Relaxed point defects in Al2AsP (P-4m2)

Each is one defect in a periodic cell, named by the atoms that it adds and removes. Nearby atoms may have rearranged, and its site needn't be the most stable one. Unless it was free, the lattice is the bulk crystal's, which may come from another functional.

One interstitial F atom (Al24As12FP12, charge +1), loosely relaxed in HSE06:
49
Lattice="-3.9431 -7.8862 -5.5773 3.9431 -7.8862 5.5773 -7.8862 3.9431 5.5773" pbc="T T T"
As -3.953 -7.874 -5.557
P -5.897 -5.924 -2.776
F -2.235 -6.811 -2.092
Al -2.025 -11.869 -1.472
Al -5.912 -7.915 -1.443
Al -5.916 -3.957 -1.433
Al -1.966 -3.754 -1.411
Al -2.002 -8.326 -1.142
As -7.896 -3.954 0.008
As -3.939 -3.975 -0.001
As -4.017 -7.981 0.112
Al -0.122 -13.694 1.291
Al -7.759 -1.938 1.34
Al -7.87 -5.926 1.443
Al -3.917 -5.941 1.449
Al -0.03 -5.904 1.444
Al -3.937 -1.998 1.446
Al -0.033 -1.969 1.44
Al -3.989 -9.938 1.519
Al -0.009 -9.846 1.48
P -9.859 -1.505 2.449
P -5.957 -9.882 2.83
P -1.982 -9.874 2.814
P -9.875 -5.997 2.752
P -5.9 -5.918 2.771
P -1.97 -5.92 2.803
P 1.954 -5.922 2.766
P -5.904 -1.979 2.805
P -1.974 -1.993 2.798
Al -5.928 -7.882 4.11
Al -1.961 -7.889 4.134
Al 1.956 -7.839 4.15
Al -5.906 -3.968 4.124
Al -5.911 0.007 4.134
Al -5.935 -11.841 4.155
Al -1.974 -3.953 4.15
As -7.929 -7.782 5.502
As -0.007 -7.906 5.597
As -3.954 -7.835 5.551
As -7.847 -3.954 5.613
As -0.009 -3.976 5.598
As -3.947 -3.933 5.575
As -7.883 0.003 5.572
As -3.942 0.002 5.574
Al -3.924 -5.884 7.018
Al 0.001 -5.94 7.036
Al -3.951 -1.968 7.012
P -1.97 -5.914 8.377
P -5.903 -5.825 8.351

One interstitial F atom (Al24As12FP12, atomic moments summing to 0.5 μB), loosely relaxed in HSE06:
49
Lattice="-3.9431 -7.8862 -5.5773 3.9431 -7.8862 5.5773 -7.8862 3.9431 5.5773" pbc="T T T"
Al -3.895 -6.103 -3.972
F -3.772 -7.884 -2.875
P -5.949 -5.886 -2.785
Al -2.126 -7.879 -1.59
Al -5.857 -7.892 -1.469
Al -1.935 -11.891 -1.442
Al -5.911 -3.933 -1.441
Al -1.938 -3.879 -1.428
As -0.082 -7.882 -0.092
As -3.923 -11.817 -0.026
As -7.849 -7.889 -0.037
As -3.928 -3.953 -0.013
As -7.877 -3.942 0.011
As -3.936 -7.88 0.058
Al -3.914 -9.86 1.436
Al -0.002 -9.869 1.408
Al -7.826 -5.945 1.417
Al 0.003 -5.898 1.409
Al -3.934 -1.985 1.424
Al -7.832 -1.943 1.419
Al -3.917 -5.908 1.456
Al 0.057 -1.778 1.6
P -5.893 -9.859 2.754
P -1.944 -9.862 2.779
P -9.736 -6.006 2.799
P -5.885 -5.909 2.794
P -1.939 -5.913 2.779
P -5.888 -1.966 2.787
P -1.993 -2.003 2.786
P -9.744 -1.867 2.796
Al 1.941 -7.886 4.046
Al -5.843 -11.837 4.057
Al -5.891 -7.9 4.114
Al -1.938 -7.885 4.111
Al -1.965 -3.952 4.127
Al -5.929 -3.938 4.134
Al -5.892 0.013 4.128
As -3.911 -7.878 5.542
As -7.854 -7.992 5.581
As 0.03 -7.896 5.559
As -3.942 -3.947 5.563
As -7.857 0.108 5.592
Al -3.928 -5.916 6.99
Al 0.015 -5.907 6.977
Al -3.922 -1.965 6.98
P -5.914 -5.914 8.312
P -1.948 -5.931 8.321
P -5.907 -1.976 8.308
As -3.925 -3.937 10.97
